Relaxed structures from a DFT study of interstitial B at the coherent twin boundary on (111) in Pt (Fm-3m)

They can include metastable forms and reference structures, such as a clean host or a free molecule. Learned potentials proposed many of the starting structures, and made any amorphous part.

A guest at one site (BPt192), relaxed in r2SCAN:
193
Lattice="8.3613 -4.8274 0 0 9.6548 0 0 0 36.4897" pbc="T T T"
Pt 5.565 -3.208 2.208
Pt 8.356 -3.214 2.195
Pt 4.172 -0.798 2.207
Pt 6.955 -0.8 2.208
Pt 2.791 1.614 2.195
Pt 5.582 1.62 2.208
Pt 1.393 4.015 2.207
Pt 4.192 4.028 2.208
Pt 6.975 4.029 2.207
Pt 0.002 6.426 2.208
Pt 2.783 6.426 2.208
Pt 1.393 8.847 2.195
Pt 1.393 0.806 4.448
Pt 6.955 -4.007 4.465
Pt 5.557 -1.598 4.489
Pt 8.343 -1.604 4.465
Pt 4.191 0.82 4.465
Pt 6.967 0.806 4.49
Pt 2.804 3.223 4.465
Pt 5.589 3.229 4.489
Pt 1.393 5.615 4.489
Pt 4.18 5.634 4.49
Pt 0.006 8.03 4.465
Pt 2.78 8.03 4.465
Pt 2.849 -0.035 6.707
Pt 1.393 2.488 6.707
Pt 8.297 4.793 6.707
Pt 6.949 -2.402 6.762
Pt 5.586 0.004 6.774
Pt 8.353 0.012 6.774
Pt 4.197 2.426 6.762
Pt 6.962 2.404 6.774
Pt 2.794 4.839 6.774
Pt 5.561 4.831 6.774
Pt 1.393 7.223 6.762
Pt 4.184 7.231 6.774
B 1.393 0.806 7.937
Pt 8.284 -3.172 9.147
Pt 4.202 -0.816 9.099
Pt 6.961 -0.789 9.093
Pt 5.588 1.609 9.093
Pt 8.352 1.599 9.093
Pt 2.863 1.655 9.147
Pt 4.185 4.038 9.093
Pt 6.945 4.012 9.099
Pt 1.393 4.05 9.099
Pt 2.795 6.427 9.093
Pt 5.559 6.436 9.093
Pt 1.393 8.764 9.147
Pt 6.943 -2.398 11.431
Pt 0.001 0.003 11.425
Pt 2.785 0.003 11.425
Pt 5.566 0.01 11.406
Pt 8.357 -0.009 11.406
Pt 1.393 2.414 11.425
Pt 4.203 2.429 11.431
Pt 6.978 2.418 11.406
Pt 2.79 4.818 11.406
Pt 5.581 4.838 11.406
Pt 1.393 7.216 11.431
Pt 4.169 7.245 11.406
Pt 6.965 -4.012 13.686
Pt 5.553 -1.595 13.688
Pt 8.352 -1.61 13.686
Pt 1.393 0.806 13.692
Pt 4.181 0.815 13.686
Pt 6.967 0.806 13.674
Pt 2.795 3.217 13.686
Pt 5.594 3.232 13.688
Pt 1.393 5.61 13.688
Pt 4.18 5.634 13.674
Pt 0.006 8.042 13.686
Pt 2.779 8.042 13.686
Pt 5.57 -3.214 15.95
Pt 8.359 -3.216 15.957
Pt 1.393 -0.804 15.957
Pt 4.173 -0.799 15.956
Pt 6.963 -0.801 15.95
Pt 2.788 1.612 15.957
Pt 5.577 1.614 15.95
Pt 1.393 4.017 15.956
Pt 4.184 4.026 15.95
Pt 6.973 4.028 15.956
Pt 0 6.434 15.95
Pt 2.785 6.434 15.95
Pt 8.36 -4.826 18.227
Pt 4.179 -2.412 18.222
Pt 6.966 -2.411 18.223
Pt 2.787 0.002 18.227
Pt 5.573 0.003 18.222
Pt 8.36 0.001 18.222
Pt 1.393 2.416 18.227
Pt 4.181 2.416 18.223
Pt 6.968 2.415 18.222
Pt 2.787 4.829 18.222
Pt 5.573 4.83 18.222
Pt 1.393 7.242 18.223
Pt 6.967 -4.021 20.494
Pt 2.786 -1.608 20.494
Pt 5.573 -1.607 20.493
Pt 8.36 -1.607 20.494
Pt 1.393 0.806 20.494
Pt 4.18 0.807 20.494
Pt 6.967 0.806 20.493
Pt 2.787 3.22 20.494
Pt 5.574 3.22 20.493
Pt 1.393 5.633 20.493
Pt 4.18 5.634 20.493
Pt -0.001 8.047 20.494
Pt 5.573 -3.216 22.762
Pt 1.393 -0.803 22.763
Pt 4.18 -0.803 22.763
Pt 6.967 -0.803 22.762
Pt -0.001 1.611 22.763
Pt 2.786 1.611 22.763
Pt 5.573 1.611 22.762
Pt 1.393 4.024 22.763
Pt 4.18 4.025 22.762
Pt 6.967 4.025 22.763
Pt -0.001 6.438 22.762
Pt 2.786 6.438 22.762
Pt 8.36 -4.826 25.028
Pt 4.18 -2.412 25.028
Pt 6.966 -2.412 25.028
Pt 2.786 0.002 25.028
Pt 5.573 0.002 25.028
Pt 8.36 0.002 25.028
Pt 1.393 2.416 25.028
Pt 4.18 2.416 25.028
Pt 6.967 2.415 25.028
Pt 2.786 4.829 25.028
Pt 5.573 4.829 25.028
Pt 1.393 7.242 25.028
Pt 6.967 -4.021 27.324
Pt 2.786 -1.607 27.324
Pt 5.573 -1.607 27.324
Pt 8.36 -1.608 27.324
Pt 1.393 0.806 27.323
Pt 4.18 0.807 27.324
Pt 6.967 0.806 27.324
Pt 2.786 3.22 27.324
Pt 5.574 3.22 27.324
Pt 1.393 5.633 27.324
Pt 4.18 5.634 27.324
Pt -0.001 8.047 27.324
Pt 8.36 -4.826 29.618
Pt 4.18 -2.412 29.62
Pt 6.967 -2.412 29.619
Pt 2.786 0.002 29.618
Pt 5.573 0.002 29.62
Pt 8.36 0.002 29.62
Pt 1.393 2.416 29.618
Pt 4.18 2.416 29.619
Pt 6.967 2.415 29.62
Pt 2.786 4.829 29.62
Pt 5.573 4.829 29.62
Pt 1.393 7.243 29.619
Pt 5.573 -3.216 31.885
Pt 8.36 -3.216 31.883
Pt 1.393 -0.803 31.883
Pt 4.179 -0.803 31.885
Pt 6.966 -0.803 31.885
Pt 2.786 1.611 31.883
Pt 5.574 1.611 31.885
Pt 1.393 4.024 31.885
Pt 4.18 4.025 31.885
Pt 6.967 4.025 31.885
Pt -0.001 6.438 31.885
Pt 2.786 6.438 31.885
Pt 1.393 0.806 34.149
Pt 6.966 -4.021 34.153
Pt 2.786 -1.608 34.153
Pt 5.572 -1.607 34.155
Pt 8.36 -1.607 34.153
Pt 4.181 0.807 34.153
Pt 6.967 0.806 34.156
Pt 2.787 3.221 34.153
Pt 5.574 3.221 34.155
Pt 8.36 3.219 34.153
Pt 1.393 5.633 34.155
Pt 4.18 5.634 34.156
Pt 4.177 -2.411 36.427
Pt 6.964 -2.41 36.423
Pt 0 0.002 36.419
Pt 2.786 0.002 36.419
Pt 5.571 0.004 36.427
Pt 8.36 -0.001 36.427
Pt 1.393 2.415 36.419
Pt 4.183 2.417 36.423
Pt 6.97 2.416 36.427
Pt 2.787 4.826 36.427
Pt 5.575 4.831 36.427
Pt 1.393 7.239 36.423

A guest at one site (BPt192), relaxed in r2SCAN:
193
Lattice="8.3613 -4.8274 0 0 9.6548 0 0 0 36.4897" pbc="T T T"
Pt 5.573 -3.217 2.215
Pt 8.349 -3.203 2.194
Pt 4.173 -0.821 2.194
Pt 6.951 -0.795 2.214
Pt 2.786 1.61 2.179
Pt 5.584 1.624 2.194
Pt 8.36 1.61 2.215
Pt 1.374 4.026 2.194
Pt 4.197 4.026 2.194
Pt 6.982 4.033 2.214
Pt 2.786 6.419 2.214
Pt 1.399 8.834 2.194
Pt 1.327 0.768 4.438
Pt 4.245 0.768 4.438
Pt 2.786 3.294 4.438
Pt 5.578 -1.62 4.502
Pt 8.343 -1.599 4.494
Pt 6.98 0.807 4.502
Pt 5.59 3.229 4.494
Pt 8.355 3.207 4.502
Pt 1.385 5.643 4.502
Pt 4.187 5.643 4.502
Pt 6.953 5.634 4.502
Pt 2.786 8.027 4.494
B 2.786 1.61 5.659
Pt 6.952 -2.414 6.789
Pt 5.59 -0.009 6.799
Pt 8.354 0.014 6.789
Pt 6.981 2.414 6.789
Pt 2.786 4.848 6.799
Pt 5.579 4.841 6.789
Pt 8.343 4.819 6.799
Pt 1.384 7.23 6.789
Pt 4.188 7.23 6.789
Pt 2.786 -0.078 6.863
Pt 1.324 2.454 6.863
Pt 4.248 2.454 6.863
Pt 5.573 -3.217 9.105
Pt 8.347 -3.236 9.13
Pt 4.201 -0.805 9.13
Pt 6.988 -0.816 9.104
Pt 2.786 1.61 9.14
Pt 5.585 1.592 9.13
Pt 8.36 1.61 9.105
Pt 1.402 4.044 9.13
Pt 4.17 4.044 9.13
Pt 6.945 4.011 9.104
Pt 2.786 6.462 9.104
Pt 1.37 8.849 9.13
Pt 6.963 -2.411 11.414
Pt 2.786 -0.003 11.417
Pt 5.576 -0.001 11.418
Pt 8.357 0.003 11.414
Pt 1.389 2.416 11.417
Pt 4.182 2.416 11.417
Pt 6.97 2.417 11.414
Pt 2.786 4.832 11.418
Pt 5.576 4.83 11.414
Pt 8.357 4.826 11.418
Pt 1.392 7.238 11.414
Pt 4.179 7.238 11.414
Pt 6.967 -4.021 13.68
Pt 2.786 -1.609 13.681
Pt 5.572 -1.608 13.68
Pt 8.36 -1.608 13.681
Pt 1.393 0.806 13.682
Pt 4.179 0.806 13.682
Pt 6.966 0.806 13.68
Pt 2.786 3.218 13.682
Pt 5.573 3.219 13.681
Pt 1.392 5.632 13.68
Pt 4.18 5.632 13.68
Pt -0.001 8.047 13.68
Pt 5.573 -3.217 15.948
Pt 8.36 -3.217 15.949
Pt 1.392 -0.804 15.949
Pt 4.179 -0.804 15.949
Pt 6.966 -0.803 15.948
Pt 5.573 1.61 15.949
Pt 8.36 1.61 15.948
Pt 1.392 4.024 15.949
Pt 4.18 4.024 15.949
Pt 6.967 4.024 15.948
Pt 2.786 6.437 15.948
Pt 2.786 1.61 15.951
Pt 8.36 -4.826 18.219
Pt 4.179 -2.413 18.219
Pt 6.966 -2.413 18.219
Pt 2.786 0.001 18.22
Pt 5.573 0.001 18.219
Pt 8.36 0.001 18.219
Pt 1.392 2.415 18.22
Pt 4.179 2.415 18.22
Pt 6.967 2.415 18.219
Pt 2.786 4.828 18.219
Pt 5.573 4.828 18.219
Pt 1.392 7.242 18.219
Pt 6.966 -4.022 20.49
Pt 2.786 -1.608 20.49
Pt 5.573 -1.608 20.49
Pt 8.36 -1.608 20.49
Pt 1.392 0.805 20.49
Pt 4.179 0.805 20.49
Pt 6.967 0.805 20.49
Pt 2.786 3.219 20.49
Pt 5.573 3.219 20.49
Pt 8.36 3.219 20.49
Pt 1.392 5.633 20.49
Pt 4.179 5.633 20.49
Pt 5.573 -3.217 22.759
Pt 8.36 -3.217 22.759
Pt 1.392 -0.804 22.759
Pt 4.179 -0.804 22.759
Pt 6.967 -0.804 22.759
Pt 2.786 1.61 22.759
Pt 5.573 1.61 22.759
Pt 8.36 1.61 22.759
Pt 1.392 4.024 22.759
Pt 4.179 4.024 22.759
Pt 6.966 4.024 22.759
Pt 2.786 6.437 22.759
Pt 8.36 -4.827 25.024
Pt 4.179 -2.413 25.024
Pt 6.966 -2.413 25.024
Pt 2.786 0.001 25.024
Pt 5.573 0.001 25.024
Pt 8.36 0.001 25.024
Pt 1.392 2.415 25.024
Pt 4.18 2.415 25.024
Pt 6.967 2.414 25.024
Pt 2.786 4.828 25.024
Pt 5.573 4.828 25.024
Pt 1.392 7.242 25.024
Pt 6.967 -4.022 27.32
Pt 2.786 -1.608 27.32
Pt 5.573 -1.608 27.32
Pt 8.36 -1.608 27.32
Pt 1.392 0.805 27.319
Pt 4.179 0.805 27.319
Pt 6.966 0.805 27.32
Pt 2.786 3.219 27.319
Pt 5.573 3.219 27.32
Pt 8.36 3.219 27.32
Pt 1.392 5.633 27.32
Pt 4.179 5.633 27.32
Pt 8.36 -4.827 29.615
Pt 4.179 -2.413 29.616
Pt 6.966 -2.413 29.616
Pt 2.786 0.001 29.614
Pt 5.573 0.001 29.615
Pt 8.36 0.001 29.616
Pt 1.392 2.415 29.614
Pt 4.179 2.415 29.614
Pt 6.967 2.415 29.616
Pt 2.786 4.828 29.615
Pt 5.573 4.828 29.616
Pt 1.392 7.242 29.616
Pt 5.573 -3.217 31.882
Pt 8.359 -3.217 31.88
Pt 1.392 -0.804 31.88
Pt 4.179 -0.804 31.88
Pt 6.966 -0.803 31.881
Pt 2.786 1.61 31.878
Pt 5.574 1.61 31.88
Pt 8.36 1.61 31.882
Pt 1.392 4.024 31.88
Pt 4.18 4.024 31.88
Pt 6.967 4.024 31.881
Pt 2.786 6.437 31.881
Pt 8.357 -1.607 34.149
Pt 1.393 0.806 34.146
Pt 4.179 0.806 34.146
Pt 2.786 3.219 34.146
Pt 5.575 3.221 34.149
Pt 2.786 8.044 34.149
Pt 6.968 -4.021 34.152
Pt 5.571 -1.608 34.152
Pt 6.965 0.807 34.152
Pt 1.392 5.631 34.152
Pt 4.18 5.631 34.152
Pt 0.001 8.047 34.152
Pt 6.959 -2.405 36.422
Pt 0.006 0.005 36.421
Pt 2.786 -0.004 36.412
Pt 5.566 0.005 36.421
Pt 8.349 0.004 36.422
Pt 1.388 2.417 36.412
Pt 4.183 2.417 36.412
Pt 6.974 2.422 36.422
Pt 2.786 4.82 36.421
Pt 5.583 4.831 36.422
Pt 1.395 7.231 36.422
Pt 4.177 7.231 36.422

A guest at one site (BPt192), relaxed in r2SCAN:
193
Lattice="8.3613 -4.8274 0 0 9.6548 0 0 0 36.4897" pbc="T T T"
B 1.394 0.805 1.103
Pt 6.963 -0.791 2.248
Pt 5.589 1.609 2.248
Pt 8.354 1.598 2.248
Pt 4.187 4.036 2.248
Pt 2.796 6.426 2.248
Pt 5.561 6.436 2.248
Pt 8.295 -3.179 2.316
Pt 4.199 -0.814 2.258
Pt 2.855 1.648 2.316
Pt 1.394 4.043 2.258
Pt 6.952 4.014 2.258
Pt 1.394 8.774 2.316
Pt 5.591 -1.618 4.536
Pt 6.969 0.805 4.536
Pt 5.559 3.21 4.536
Pt 4.182 5.633 4.536
Pt 1.394 5.651 4.536
Pt 2.806 -1.612 4.559
Pt 1.394 0.805 4.575
Pt 4.193 0.791 4.559
Pt 0.007 3.237 4.559
Pt 2.782 3.237 4.559
Pt 8.344 3.216 4.559
Pt 6.957 5.618 4.559
Pt 4.193 -2.416 6.814
Pt 6.976 -2.417 6.815
Pt 2.792 -0.002 6.826
Pt 5.583 -0.008 6.814
Pt 1.394 2.42 6.826
Pt 4.174 2.41 6.815
Pt 6.957 2.411 6.814
Pt 0.004 4.839 6.814
Pt 2.785 4.839 6.814
Pt 5.567 4.82 6.814
Pt 8.358 4.826 6.826
Pt 1.394 7.25 6.815
Pt 5.575 -3.217 9.109
Pt 1.394 -0.804 9.117
Pt 4.181 -0.804 9.113
Pt 6.968 -0.804 9.109
Pt 0 1.61 9.117
Pt 2.788 1.61 9.117
Pt 5.575 1.61 9.109
Pt 1.394 4.023 9.113
Pt 4.182 4.023 9.109
Pt 6.969 4.024 9.113
Pt 0.001 6.437 9.109
Pt 2.788 6.437 9.109
Pt 4.181 -2.413 11.406
Pt 6.967 -2.412 11.407
Pt 0.001 0.001 11.41
Pt 2.788 0.001 11.41
Pt 5.575 0.002 11.406
Pt 1.394 2.415 11.41
Pt 4.183 2.415 11.407
Pt 6.97 2.414 11.406
Pt 0 4.827 11.406
Pt 2.789 4.827 11.406
Pt 5.575 4.829 11.406
Pt 1.394 7.24 11.407
Pt 6.968 -4.022 13.673
Pt 2.788 -1.609 13.673
Pt 5.575 -1.608 13.672
Pt 1.394 0.805 13.674
Pt 4.182 0.805 13.673
Pt 6.969 0.805 13.672
Pt 0.001 3.219 13.673
Pt 2.788 3.219 13.673
Pt 5.575 3.219 13.672
Pt 1.394 5.632 13.672
Pt 4.182 5.633 13.672
Pt 0.001 8.046 13.673
Pt 5.575 -3.218 15.941
Pt 1.394 -0.804 15.942
Pt 4.182 -0.804 15.942
Pt 6.969 -0.804 15.941
Pt 0.001 1.61 15.942
Pt 2.788 1.61 15.942
Pt 5.575 1.61 15.941
Pt 1.394 4.024 15.942
Pt 4.182 4.024 15.941
Pt 6.968 4.023 15.942
Pt 0.001 6.437 15.941
Pt 2.788 6.437 15.941
Pt 4.182 -2.413 18.212
Pt 6.969 -2.413 18.212
Pt 0.001 0.001 18.212
Pt 2.788 0.001 18.212
Pt 5.575 0.001 18.212
Pt 1.394 2.414 18.212
Pt 4.181 2.414 18.212
Pt 6.969 2.414 18.212
Pt 0.001 4.828 18.212
Pt 2.788 4.828 18.212
Pt 5.575 4.828 18.212
Pt 1.394 7.242 18.212
Pt 6.969 -4.022 20.483
Pt 2.788 -1.608 20.483
Pt 5.575 -1.608 20.482
Pt 1.394 0.805 20.482
Pt 4.182 0.805 20.483
Pt 6.969 0.805 20.482
Pt 0.001 3.219 20.483
Pt 2.788 3.219 20.483
Pt 5.575 3.219 20.482
Pt 1.394 5.633 20.482
Pt 4.182 5.633 20.482
Pt 0.001 8.046 20.483
Pt 5.575 -3.218 22.751
Pt 1.394 -0.804 22.751
Pt 4.182 -0.804 22.751
Pt 6.969 -0.804 22.751
Pt 0.001 1.61 22.751
Pt 2.788 1.61 22.751
Pt 5.575 1.61 22.751
Pt 1.394 4.024 22.751
Pt 4.182 4.024 22.751
Pt 6.969 4.024 22.751
Pt 0.001 6.437 22.751
Pt 2.788 6.437 22.751
Pt 4.182 -2.413 25.017
Pt 6.969 -2.413 25.017
Pt 0.001 0.001 25.016
Pt 2.788 0.001 25.016
Pt 5.575 0.001 25.017
Pt 1.394 2.415 25.016
Pt 4.181 2.414 25.017
Pt 6.968 2.414 25.017
Pt 0.001 4.828 25.017
Pt 2.788 4.828 25.017
Pt 5.575 4.828 25.017
Pt 1.394 7.242 25.017
Pt 6.968 -4.022 27.312
Pt 2.789 -1.609 27.312
Pt 5.576 -1.609 27.313
Pt 1.394 0.805 27.309
Pt 4.182 0.805 27.312
Pt 6.969 0.805 27.313
Pt 0.001 3.22 27.312
Pt 2.788 3.22 27.312
Pt 5.575 3.219 27.313
Pt 1.394 5.633 27.313
Pt 4.182 5.633 27.313
Pt 0 8.046 27.312
Pt 4.179 -2.412 29.61
Pt 6.965 -2.411 29.607
Pt 0.001 0.001 29.603
Pt 2.788 0.001 29.603
Pt 5.573 0.003 29.61
Pt 1.394 2.414 29.603
Pt 4.185 2.416 29.607
Pt 6.971 2.415 29.61
Pt 0 4.825 29.61
Pt 2.789 4.825 29.61
Pt 5.577 4.83 29.61
Pt 1.394 7.238 29.607
Pt 5.567 -3.209 31.876
Pt 8.358 -3.215 31.864
Pt 4.174 -0.8 31.875
Pt 6.957 -0.801 31.876
Pt 2.792 1.612 31.864
Pt 5.583 1.618 31.876
Pt 1.394 4.015 31.875
Pt 4.193 4.027 31.876
Pt 6.976 4.028 31.875
Pt 0.004 6.426 31.876
Pt 2.785 6.426 31.876
Pt 1.394 8.846 31.864
Pt 6.957 -4.008 34.135
Pt 8.344 -1.605 34.135
Pt 1.394 0.805 34.119
Pt 4.193 0.819 34.135
Pt 2.806 3.222 34.135
Pt 0.007 8.029 34.135
Pt 2.782 8.029 34.135
Pt 5.56 -1.599 34.156
Pt 6.969 0.805 34.157
Pt 5.591 3.228 34.156
Pt 1.394 5.615 34.156
Pt 4.182 5.633 34.157
Pt 6.952 -2.403 36.437
Pt 2.855 -0.038 36.379
Pt 5.589 0.002 36.446
Pt 8.354 0.012 36.446
Pt 4.198 2.424 36.437
Pt 6.963 2.402 36.446
Pt 1.394 2.491 36.379
Pt 2.796 4.84 36.446
Pt 5.561 4.829 36.446
Pt 8.295 4.79 36.379
Pt 1.394 7.222 36.437
Pt 4.187 7.229 36.446
